Relaxed structures: Fm-3m K2SnCl6(110) on F-43m InP(110)

1 cell of K2SnCl6(110) on 3 of InP(110), with [1-10] along [1-1-2]; the film is strained by +3.2% and +3.2% in the plane and −1.4% along its normal. The learned potential PET-MAD placed the film on the substrate, for up to three pairs of terminations. DFT then relaxed up to 6 Å on each side of the interface, with the rest of the substrate held and the rest of the film rigid, and the same atoms of each slab alone.

The interface (36 Cl, 33 In, 12 K, 33 P and 6 Sn atoms), relaxed in r2SCAN+rVV10:
120
Lattice="4.162 5.886 0 -8.3241 5.886 0 0 0 57.6" pbc="T T F"
P -2.083 4.235 7.025
P 2.079 4.235 7.025
P -2.083 10.121 7.025
In -4.165 5.468 7.686
In -0.003 5.468 7.686
In -4.165 11.354 7.686
In -2.078 2.93 9.245
In -6.24 8.816 9.245
In -2.078 8.816 9.245
P 0.002 1.466 9.345
P -4.16 7.352 9.345
P 0.002 7.352 9.345
P -2.08 4.383 11.379
P 2.082 4.383 11.379
In -4.16 5.865 11.439
In 0.002 5.865 11.439
P -2.08 10.269 11.379
In -4.16 11.752 11.439
P 0 1.472 13.485
In -2.081 2.943 13.485
In 2.081 2.943 13.485
P -4.162 7.357 13.485
P 0 7.357 13.485
In -2.081 8.829 13.485
In 0 0 15.566
P -6.243 4.414 15.566
P -2.081 4.415 15.566
P 2.081 4.415 15.566
In -4.162 5.886 15.566
In 0 5.886 15.566
P 0 1.472 17.647
In -2.081 2.943 17.647
In 2.081 2.943 17.647
P -4.162 7.357 17.647
P 0 7.357 17.647
In -2.081 8.829 17.647
In 0 0 19.728
P -6.243 4.414 19.728
P -2.081 4.415 19.728
P 2.081 4.415 19.728
In -4.162 5.886 19.728
In 0 5.886 19.728
P 0 1.472 21.809
In -2.081 2.943 21.809
In 2.081 2.943 21.809
P -4.162 7.357 21.809
P 0 7.357 21.809
In -2.081 8.829 21.809
P 2.065 4.472 23.811
P -2.085 4.367 23.938
In -8.297 5.876 23.877
In -4.147 5.863 23.868
In -0.05 5.909 23.908
P -2.069 10.261 23.944
In -6.256 8.789 25.774
P -0.023 1.486 25.943
P -4.143 7.378 25.94
P 0.007 7.325 26.03
In -2.099 2.973 26.122
In -2.057 8.867 26.137
In -4.201 5.537 27.667
P 2.103 4.444 27.803
In -8.152 5.782 27.9
In -0.201 5.755 28.042
P -2.167 4.231 28.336
P -2.068 10.14 28.374
Cl -5.857 8.696 29.091
Cl -0.429 1.141 29.989
Cl -0.261 7.164 30.058
Sn 1.781 4.822 31.501
K -2.412 3.186 31.647
K -6.779 6.311 32.19
Cl -4.398 9.542 32.202
Cl 0.449 3.35 33.105
Cl 2.173 6.485 33.34
Cl -3.291 6.177 33.371
Cl -1.09 9.245 33.401
Sn -4.282 4.786 35.13
Cl -6.294 6.224 35.2
Cl -2.287 3.426 35.271
K -0.298 6.204 35.255
K -4.288 9.151 35.297
Cl -3.315 6.245 36.84
Cl -1.174 9.286 36.84
Cl 0.907 3.402 36.872
Cl 2.931 6.241 36.873
K -2.231 3.341 38.579
Sn 1.918 4.822 38.58
K -6.419 6.307 38.58
Cl -0.081 6.253 38.578
Cl -4.403 9.283 38.581
Cl 0.907 3.4 40.285
Cl -3.312 6.241 40.318
Cl 2.928 6.245 40.285
Cl -1.174 9.288 40.317
Cl -2.322 3.397 42.026
Sn -4.325 4.822 42.025
Cl -6.323 6.253 42.023
K -0.176 6.307 42.025
K -4.312 9.227 42.024
Cl -3.315 6.245 43.73
Cl -1.174 9.286 43.73
Cl 0.907 3.402 43.762
Cl 2.931 6.241 43.763
Cl -0.071 6.261 45.433
Cl -4.412 9.27 45.432
K -2.255 3.355 45.462
Sn 1.919 4.821 45.474
K -6.402 6.293 45.457
Cl -3.312 6.203 47.149
Cl -1.169 9.324 47.146
Cl 0.916 3.433 47.222
Cl 2.926 6.209 47.22
K -4.038 9.019 48.643
K -0.456 6.515 48.651
Cl -2.357 3.375 48.833
Cl -6.292 6.266 48.827
Sn -4.324 4.819 48.95
Cl -1.235 9.243 50.548
Cl -3.262 6.283 50.553

The strained slab of Fm-3m K2SnCl6(110) alone (36 Cl, 12 K and 6 Sn atoms), relaxed in r2SCAN+rVV10:
54
Lattice="4.162 5.886 0 -8.3241 5.886 0 0 0 33.6" pbc="T T F"
Cl 0.795 3.439 6.555
Cl 3.073 6.239 6.553
Sn 1.951 4.827 8.161
Cl 0.067 6.387 8.313
Cl -4.488 9.156 8.263
K -1.943 3.069 8.447
K -6.612 6.562 8.453
Cl -3.255 6.186 9.879
Cl -1.203 9.368 9.882
Cl 0.886 3.488 9.96
Cl 3.046 6.149 9.957
Sn -4.303 4.832 11.622
K -4.281 9.236 11.637
Cl -2.343 3.349 11.656
Cl -6.261 6.315 11.667
K -0.1 6.294 11.659
Cl -3.292 6.255 13.335
Cl -1.151 9.296 13.335
Cl 0.93 3.412 13.367
Cl 2.954 6.251 13.367
K -2.208 3.351 15.074
Sn 1.941 4.832 15.074
K -6.396 6.317 15.074
Cl -0.057 6.263 15.073
Cl -4.38 9.293 15.076
Cl 0.93 3.41 16.78
Cl -3.289 6.251 16.812
Cl 2.951 6.255 16.78
Cl -1.151 9.298 16.812
Cl -2.299 3.407 18.521
Sn -4.302 4.832 18.519
Cl -6.3 6.263 18.518
K -0.153 6.317 18.52
K -4.289 9.237 18.519
Cl -3.292 6.255 20.225
Cl -1.151 9.296 20.225
Cl 0.93 3.412 20.257
Cl 2.954 6.251 20.257
Cl -0.048 6.271 21.928
Cl -4.389 9.28 21.927
K -2.232 3.365 21.956
Sn 1.942 4.831 21.969
K -6.379 6.303 21.952
Cl -3.289 6.213 23.644
Cl -1.146 9.334 23.641
Cl 0.939 3.443 23.717
Cl 2.949 6.219 23.715
K -0.433 6.525 25.146
K -4.015 9.029 25.138
Cl -2.334 3.385 25.327
Cl -6.269 6.276 25.322
Sn -4.301 4.829 25.445
Cl -3.239 6.293 27.047
Cl -1.212 9.254 27.042
